Relaxed structures: C2/m NbAs2(001) on Fddd TiSi2(001)

5 cells of NbAs2(001) on 4 of TiSi2(001), with [150] along [110]; the film is strained by +1.6% and −2.9% in the plane and +0.7% along its normal. The learned potential PET-MAD placed the film on the substrate, for up to three pairs of terminations. DFT then relaxed up to 6 Å on each side of the interface, with the rest of the substrate held and the rest of the film rigid, and the same atoms of each slab alone.

The interface (40 As, 20 Nb, 48 Si and 24 Ti atoms), relaxed in r2SCAN+rVV10:
132
Lattice="9.513 0 0 4.7149 8.2623 0 0 0 38.4" pbc="T T F"
Si 2.381 1.488 6.908
Si 7.138 1.488 6.908
Si 4.732 2.642 6.91
Si 9.489 2.642 6.91
Ti 7.11 4.13 6.886
Ti 11.866 4.13 6.886
Si 4.739 5.619 6.908
Si 9.495 5.619 6.908
Si 7.09 6.773 6.91
Si 11.846 6.773 6.91
Ti 9.467 8.261 6.886
Ti 14.224 8.261 6.886
Ti 2.377 -0.001 8.989
Ti 7.134 -0.001 8.989
Si 4.777 1.376 9.017
Si 9.534 1.376 9.017
Si 2.334 2.752 9.016
Si 7.091 2.752 9.016
Ti 4.735 4.131 8.989
Ti 9.491 4.131 8.989
Si 7.135 5.507 9.017
Si 11.891 5.507 9.017
Si 4.692 6.883 9.016
Si 9.448 6.883 9.016
Si 1.158 0.661 11.122
Si 5.915 0.661 11.122
Ti 3.556 2.065 11.124
Ti 8.313 2.065 11.124
Si 5.951 3.47 11.122
Si 10.708 3.47 11.122
Si 3.515 4.792 11.122
Si 8.272 4.792 11.122
Ti 5.913 6.197 11.124
Ti 10.67 6.197 11.124
Si 8.309 7.601 11.122
Si 13.065 7.601 11.122
Si 3.536 0.661 13.233
Ti 5.954 2.072 13.241
Ti 10.686 2.061 13.249
Si 3.581 3.465 13.23
Si 8.357 3.458 13.245
Si 5.874 4.811 13.233
Si 10.644 4.801 13.238
Ti 3.545 6.202 13.237
Si 10.682 7.603 13.215
Si 8.295 0.664 13.288
Ti 8.274 6.189 13.256
Si 5.943 7.601 13.289
Si 2.384 1.262 15.344
Si 4.671 2.714 15.333
Ti 2.352 4.11 15.342
Ti 7.104 4.138 15.32
Si 11.855 7.032 15.291
Si 7.158 1.487 15.416
Si 9.495 2.722 15.441
Si 4.743 5.542 15.405
Si 9.536 5.535 15.375
Si 7.08 6.81 15.429
Ti 9.485 8.258 15.355
Ti 0.006 0 15.532
Si 11.861 5.766 17.235
Si 2.428 2.477 17.348
Ti 7.104 0.14 17.549
Si 4.715 1.469 17.494
Ti 4.414 4.119 17.501
Si 6.791 2.918 17.572
Ti 9.899 4.148 17.577
Si 7.416 5.283 17.627
Si 9.492 6.806 17.574
Ti 7.002 8.123 17.597
Si 9.486 1.525 17.693
Si 4.592 6.745 17.693
Nb 8.325 3.257 19.647
Nb 12.159 6.548 19.644
Nb 4.568 0.05 19.691
Nb 1.695 1.731 19.695
Nb 5.696 5.111 19.669
As 4.175 2.698 20.078
As 7.037 0.902 20.151
As 10.752 4.287 20.191
As 5.187 7.65 20.184
As 8.052 6.016 20.334
As 2.884 0.413 21.73
As 6.695 3.699 21.736
As 3.861 5.338 21.682
As 10.477 6.999 21.731
As 9.522 2.042 21.758
Nb 5.352 1.364 22.277
Nb 2.475 3.017 22.287
Nb 9.132 4.641 22.335
Nb 6.273 6.298 22.333
Nb 12.935 7.944 22.279
As 7.207 1.253 24.186
As 4.345 2.919 24.189
As 11.008 4.571 24.201
As 8.14 6.227 24.217
As 5.27 7.88 24.204
As 4.634 0.095 24.564
As 1.772 1.747 24.564
As 8.422 3.399 24.564
As 5.56 5.052 24.564
As 12.211 6.704 24.564
Nb 6.498 0.009 26.459
Nb 3.636 1.661 26.459
Nb 10.286 3.313 26.459
Nb 7.424 4.966 26.459
Nb 4.562 6.618 26.459
As 8.952 0.968 27.027
As 6.09 2.62 27.027
As 3.228 4.273 27.027
As 9.878 5.925 27.027
As 7.016 7.578 27.027
As 4.82 0.405 28.596
As 1.958 2.057 28.596
As 8.609 3.71 28.596
As 5.746 5.362 28.596
As 12.397 7.014 28.596
Nb 7.271 1.355 29.113
Nb 4.409 3.007 29.113
Nb 11.06 4.66 29.113
Nb 8.197 6.312 29.113
Nb 5.335 7.965 29.113
As 9.101 1.218 31.145
As 6.239 2.871 31.145
As 3.377 4.523 31.145
As 10.027 6.176 31.145
As 7.165 7.828 31.145
As 6.806 0.544 31.596
As 3.944 2.196 31.596
As 10.595 3.849 31.596
As 7.733 5.501 31.596
As 4.87 7.154 31.596

The strained slab of C2/m NbAs2(001) alone (40 As and 20 Nb atoms), relaxed in r2SCAN+rVV10:
60
Lattice="9.513 0 0 4.7149 8.2623 0 0 0 25.6" pbc="T T F"
As 6.69 0.237 6.98
As 3.826 1.892 6.979
As 10.476 3.544 6.979
As 7.617 5.195 6.979
As 4.755 6.847 6.979
Nb 1.32 0.825 7.336
Nb 7.97 2.478 7.337
Nb 5.109 4.13 7.336
Nb 11.759 5.782 7.337
Nb 8.896 7.436 7.336
As 2.972 0.381 9.193
As 9.623 2.034 9.192
As 6.76 3.686 9.193
As 3.898 5.339 9.192
As 10.549 6.991 9.192
Nb 5.462 1.409 9.311
Nb 2.6 3.061 9.312
Nb 9.25 4.713 9.312
Nb 6.388 6.366 9.312
Nb 13.039 8.018 9.311
As 7.272 1.238 11.268
As 4.41 2.89 11.268
As 11.061 4.543 11.268
As 8.199 6.195 11.268
As 5.336 7.848 11.268
As 4.709 0.096 11.652
As 1.847 1.748 11.652
As 8.497 3.401 11.652
As 5.635 5.053 11.652
As 12.286 6.705 11.652
Nb 6.573 0.01 13.547
Nb 3.711 1.662 13.547
Nb 10.361 3.315 13.547
Nb 7.499 4.967 13.547
Nb 4.637 6.62 13.547
As 9.027 0.969 14.115
As 6.165 2.622 14.115
As 3.303 4.274 14.115
As 9.953 5.927 14.115
As 7.091 7.579 14.115
As 4.895 0.406 15.684
As 2.033 2.058 15.684
As 8.684 3.711 15.684
As 5.822 5.363 15.684
As 12.472 7.016 15.684
Nb 7.346 1.356 16.201
Nb 4.484 3.008 16.201
Nb 11.134 4.661 16.201
Nb 8.272 6.313 16.201
Nb 5.41 7.966 16.201
As 9.176 1.22 18.233
As 6.314 2.872 18.233
As 3.452 4.525 18.233
As 10.102 6.177 18.233
As 7.24 7.83 18.233
As 6.881 0.545 18.684
As 4.019 2.198 18.684
As 10.67 3.85 18.684
As 7.808 5.503 18.684
As 4.945 7.155 18.684

The interface (40 As, 20 Nb, 48 Si and 24 Ti atoms), relaxed in r2SCAN+rVV10:
132
Lattice="9.513 0 0 4.7149 8.2623 0 0 0 38.4" pbc="T T F"
Si 2.381 1.488 6.546
Si 7.138 1.488 6.546
Si 4.732 2.642 6.548
Si 9.489 2.642 6.548
Ti 7.11 4.13 6.524
Ti 11.866 4.13 6.524
Si 4.739 5.619 6.546
Si 9.495 5.619 6.546
Si 7.09 6.773 6.548
Si 11.846 6.773 6.548
Ti 9.467 8.261 6.524
Ti 14.224 8.261 6.524
Ti 2.377 -0.001 8.627
Ti 7.134 -0.001 8.627
Ti 4.735 4.131 8.627
Ti 9.491 4.131 8.627
Si 4.777 1.376 8.654
Si 9.534 1.376 8.654
Si 2.334 2.752 8.653
Si 7.091 2.752 8.653
Si 7.135 5.507 8.654
Si 11.891 5.507 8.654
Si 4.692 6.883 8.653
Si 9.448 6.883 8.653
Si 1.158 0.661 10.759
Si 5.915 0.661 10.759
Ti 3.556 2.065 10.762
Ti 8.313 2.065 10.762
Si 5.951 3.47 10.759
Si 10.708 3.47 10.759
Si 3.515 4.792 10.759
Si 8.272 4.792 10.759
Ti 5.913 6.197 10.762
Ti 10.67 6.197 10.762
Si 8.309 7.601 10.759
Si 13.065 7.601 10.759
Si 3.532 0.661 12.879
Si 8.299 0.668 12.888
Ti 1.182 2.067 12.873
Ti 5.927 2.075 12.882
Si 3.583 3.47 12.888
Si 8.347 3.465 12.887
Si 5.882 4.79 12.884
Si 10.649 4.795 12.892
Ti 3.545 6.198 12.861
Ti 8.295 6.193 12.889
Si 5.947 7.594 12.896
Si 10.687 7.599 12.881
Ti 4.753 0.008 15.016
Si 2.406 1.361 14.977
Si 7.146 1.398 14.973
Si 9.493 2.738 15.014
Ti 2.364 4.13 15.037
Ti 7.113 4.125 15.018
Si 4.775 5.533 14.995
Si 9.498 5.5 15.044
Si 7.077 6.859 15.026
Si 11.83 6.894 14.957
Si 4.708 2.729 15.058
Ti 4.713 8.255 15.056
Ti 7.152 0.035 17.112
Si 2.32 2.588 17.107
Si 7.244 2.64 17.102
Si 6.805 5.494 17.091
Si 11.838 5.669 17.101
Si 9.683 6.866 17.078
Si 4.846 1.478 17.23
Si 9.625 1.455 17.157
Ti 9.539 4.117 17.237
Ti 4.535 4.184 17.174
Si 4.655 6.826 17.234
Ti 7.191 8.238 17.194
As 8.372 6.011 18.885
As 5.605 3.261 19.135
As 11.546 4.22 19.053
As 5.602 8.029 19.149
As 7.189 0.342 19.628
Nb 3.748 4.09 20.984
Nb 10.324 5.71 20.975
Nb 7.421 7.417 20.966
Nb 9.311 0.761 21.161
Nb 6.54 2.334 21.208
As 5.134 0.026 21.552
As 2.342 1.735 21.622
As 8.968 3.358 21.587
As 12.762 6.626 21.61
As 6.135 5.065 21.652
As 11.45 4.386 23.026
As 8.582 6.04 23.024
As 4.762 2.734 23.122
As 5.738 7.664 23.094
As 7.669 1.061 23.253
Nb 3.439 0.367 23.701
Nb 10.12 2.034 23.703
Nb 7.254 3.686 23.704
Nb 4.38 5.312 23.716
Nb 11.032 6.983 23.673
As 5.331 0.302 25.607
As 2.469 1.955 25.607
As 9.119 3.607 25.607
As 6.257 5.26 25.607
As 12.908 6.912 25.607
As 9.376 0.771 25.967
As 6.514 2.424 25.967
As 3.652 4.076 25.967
As 10.303 5.729 25.967
As 7.44 7.381 25.967
Nb 1.733 0.696 27.854
Nb 8.384 2.348 27.854
Nb 5.522 4.001 27.854
Nb 12.172 5.653 27.854
Nb 9.31 7.306 27.854
As 7.05 0.001 28.442
As 4.188 1.654 28.442
As 10.839 3.306 28.442
As 7.977 4.959 28.442
As 5.114 6.611 28.442
As 9.575 1.1 30.011
As 6.713 2.753 30.011
As 3.851 4.405 30.011
As 10.502 6.057 30.011
As 7.639 7.71 30.011
Nb 5.386 0.408 30.54
Nb 2.523 2.06 30.54
Nb 9.174 3.713 30.54
Nb 6.312 5.365 30.54
Nb 12.963 7.018 30.54
As 7.555 0.854 31.993
As 4.693 2.506 31.993
As 11.343 4.159 31.993
As 8.481 5.811 31.993
As 5.619 7.464 31.993

The strained slab of C2/m NbAs2(001) alone (40 As and 20 Nb atoms), relaxed in r2SCAN+rVV10:
60
Lattice="9.513 0 0 4.7149 8.2623 0 0 0 25.92" pbc="T T F"
As 11.509 3.9 6.583
As 8.409 5.681 6.594
As 1.653 0.623 6.73
As 5.817 3.76 6.748
As 7.351 0.206 6.949
Nb 10.372 5.504 8.235
Nb 3.74 3.992 8.311
Nb 7.626 7.247 8.327
Nb 9.386 0.581 8.478
Nb 6.631 2.159 8.485
As 2.487 1.679 8.937
As 9.053 3.193 8.942
As 12.812 6.514 8.903
As 10.01 8.118 8.929
As 6.282 4.987 8.968
As 4.868 2.607 10.438
As 11.528 4.265 10.399
As 8.725 5.887 10.416
As 5.85 7.53 10.43
As 7.788 0.98 10.606
Nb 3.557 0.227 11.032
Nb 10.22 1.901 11.019
Nb 7.354 3.551 11.017
Nb 4.486 5.184 11.03
Nb 11.152 6.856 11.018
As 5.439 0.167 12.928
As 2.577 1.819 12.928
As 9.228 3.472 12.928
As 6.366 5.124 12.928
As 13.017 6.777 12.928
As 9.485 0.636 13.287
As 6.623 2.289 13.287
As 3.76 3.941 13.287
As 10.411 5.594 13.287
As 7.549 7.246 13.287
Nb 1.842 0.56 15.175
Nb 8.493 2.213 15.175
Nb 5.63 3.865 15.175
Nb 12.281 5.518 15.175
Nb 9.419 7.17 15.175
As 4.297 1.518 15.763
As 10.947 3.171 15.763
As 8.085 4.823 15.763
As 5.223 6.476 15.763
As 11.874 8.128 15.763
As 9.684 0.965 17.332
As 6.822 2.617 17.332
As 3.96 4.27 17.332
As 10.611 5.922 17.332
As 7.748 7.575 17.332
Nb 5.494 0.273 17.86
Nb 2.632 1.925 17.86
Nb 9.283 3.578 17.86
Nb 6.421 5.23 17.86
Nb 13.072 6.883 17.86
As 7.664 0.719 19.314
As 4.801 2.371 19.314
As 11.452 4.024 19.314
As 8.59 5.676 19.314
As 5.728 7.329 19.314

The interface (40 As, 20 Nb, 48 Si and 24 Ti atoms), relaxed in r2SCAN+rVV10:
132
Lattice="9.513 0 0 4.7149 8.2623 0 0 0 38.4" pbc="T T F"
Si 2.381 1.488 7.113
Si 7.138 1.488 7.113
Si 4.732 2.642 7.115
Si 9.489 2.642 7.115
Ti 7.11 4.13 7.091
Ti 11.866 4.13 7.091
Si 4.739 5.619 7.113
Si 9.495 5.619 7.113
Si 7.09 6.773 7.115
Si 11.846 6.773 7.115
Ti 9.467 8.261 7.091
Ti 14.224 8.261 7.091
Ti 2.377 -0.001 9.194
Ti 7.134 -0.001 9.194
Si 4.777 1.376 9.222
Si 9.534 1.376 9.222
Si 2.334 2.752 9.22
Si 7.091 2.752 9.22
Ti 4.735 4.131 9.194
Ti 9.491 4.131 9.194
Si 7.135 5.507 9.222
Si 11.891 5.507 9.222
Si 4.692 6.883 9.22
Si 9.448 6.883 9.22
Si 1.158 0.661 11.327
Si 5.915 0.661 11.327
Ti 3.556 2.065 11.329
Ti 8.313 2.065 11.329
Si 5.951 3.47 11.326
Si 10.708 3.47 11.326
Si 3.515 4.792 11.327
Si 8.272 4.792 11.327
Ti 5.913 6.197 11.329
Ti 10.67 6.197 11.329
Si 8.309 7.601 11.326
Si 13.065 7.601 11.326
Ti 10.683 2.066 13.43
Si 3.577 3.473 13.45
Ti 8.295 6.197 13.431
Ti 13.04 6.202 13.445
Si 3.541 0.672 13.455
Si 8.28 0.663 13.461
Ti 5.943 2.066 13.454
Si 8.336 3.473 13.456
Si 5.888 4.8 13.46
Si 10.66 4.793 13.459
Si 5.932 7.596 13.453
Si 10.693 7.598 13.46
Si 2.416 1.41 15.539
Si 4.702 2.753 15.55
Si 9.519 5.492 15.535
Si 7.052 6.844 15.544
Ti 0.014 0.016 15.607
Si 7.172 1.394 15.627
Si 9.465 2.728 15.564
Ti 2.361 4.132 15.631
Ti 7.111 4.162 15.631
Si 4.756 5.546 15.553
Si 11.818 6.916 15.587
Ti 9.463 8.243 15.601
Si 4.702 1.48 17.631
Ti 7.181 8.249 17.628
Si 9.844 1.453 17.667
Si 6.831 2.778 17.707
Ti 9.441 4.096 17.681
Ti 4.608 4.195 17.714
Si 11.712 5.627 17.681
Si 9.476 6.696 17.71
Si 4.754 6.818 17.678
Si 2.447 2.654 17.838
Si 7.076 5.657 17.829
Ti 7.135 0.072 17.879
As 8.377 2.157 19.39
As 1.686 0.258 19.973
As 5.396 3.66 20.016
As 12.38 5.225 19.968
As 9.07 7.175 20.024
As 5.741 0.79 20.241
As 9.752 4.514 20.189
As 13.309 7.417 20.172
As 2.669 2.437 20.365
As 6.719 5.604 20.351
Nb 7.626 0.786 22.098
Nb 4.714 2.372 22.121
Nb 5.647 7.325 22.119
Nb 11.407 4.095 22.179
Nb 8.546 5.744 22.168
As 3.373 0.052 22.785
As 10.044 1.71 22.758
As 7.199 3.345 22.759
As 4.33 4.998 22.789
As 11.005 6.712 22.773
As 5.892 1.066 24.199
As 9.666 4.381 24.241
As 6.8 6.035 24.25
As 13.441 7.688 24.197
As 3.022 2.721 24.252
Nb 1.671 0.366 24.842
Nb 8.322 2.018 24.842
Nb 5.46 3.671 24.842
Nb 12.111 5.323 24.842
Nb 9.248 6.975 24.842
As 3.536 0.278 26.739
As 10.187 1.93 26.739
As 7.325 3.582 26.739
As 4.463 5.235 26.739
As 11.113 6.887 26.739
As 7.622 0.775 27.116
As 4.76 2.427 27.116
As 11.41 4.08 27.116
As 8.548 5.732 27.116
As 5.686 7.385 27.116
Nb 9.447 0.636 29.077
Nb 6.585 2.289 29.077
Nb 3.723 3.941 29.077
Nb 10.373 5.594 29.077
Nb 7.511 7.246 29.077
As 5.292 0.009 29.227
As 2.429 1.661 29.227
As 9.08 3.314 29.227
As 6.218 4.966 29.227
As 12.869 6.619 29.227
Nb 4.001 1.074 31.131
Nb 10.652 2.726 31.131
Nb 7.79 4.379 31.131
Nb 4.927 6.031 31.131
Nb 11.578 7.683 31.131
As 1.478 0.022 31.474
As 8.129 1.675 31.474
As 5.266 3.327 31.474
As 11.917 4.98 31.474
As 9.055 6.632 31.474

The strained slab of C2/m NbAs2(001) alone (40 As and 20 Nb atoms), relaxed in r2SCAN+rVV10:
60
Lattice="9.513 0 0 4.7149 8.2623 0 0 0 25.6" pbc="T T F"
As 8.055 1.502 6.915
As 5.193 3.155 6.915
As 11.843 4.807 6.915
As 8.981 6.46 6.915
As 6.119 8.112 6.915
As 5.756 0.828 7.46
As 2.894 2.48 7.46
As 9.545 4.133 7.46
As 6.683 5.785 7.46
As 13.333 7.438 7.46
Nb 7.645 0.785 9.393
Nb 4.783 2.438 9.393
Nb 11.433 4.09 9.393
Nb 8.571 5.743 9.393
Nb 5.709 7.395 9.393
As 3.438 0.1 9.957
As 10.089 1.752 9.957
As 7.227 3.405 9.957
As 4.365 5.057 9.957
As 11.016 6.71 9.957
As 5.931 1.127 11.482
As 3.069 2.78 11.482
As 9.719 4.432 11.482
As 6.857 6.085 11.482
As 13.508 7.737 11.482
Nb 1.72 0.428 12.052
Nb 8.371 2.08 12.052
Nb 5.509 3.733 12.052
Nb 12.16 5.385 12.052
Nb 9.297 7.038 12.052
As 3.585 0.34 13.948
As 10.236 1.992 13.948
As 7.374 3.645 13.948
As 4.512 5.297 13.948
As 11.162 6.95 13.948
As 7.671 0.837 14.325
As 4.809 2.49 14.325
As 11.459 4.142 14.325
As 8.597 5.795 14.325
As 5.735 7.447 14.325
Nb 9.496 0.699 16.287
Nb 6.634 2.351 16.287
Nb 3.772 4.004 16.287
Nb 10.422 5.656 16.287
Nb 7.56 7.309 16.287
As 5.341 0.071 16.436
As 2.478 1.723 16.436
As 9.129 3.376 16.436
As 6.267 5.028 16.436
As 12.918 6.681 16.436
Nb 4.05 1.136 18.34
Nb 10.701 2.788 18.34
Nb 7.839 4.441 18.34
Nb 4.976 6.093 18.34
Nb 11.627 7.746 18.34
As 1.527 0.085 18.684
As 8.178 1.737 18.684
As 5.315 3.389 18.684
As 11.966 5.042 18.684
As 9.104 6.694 18.684
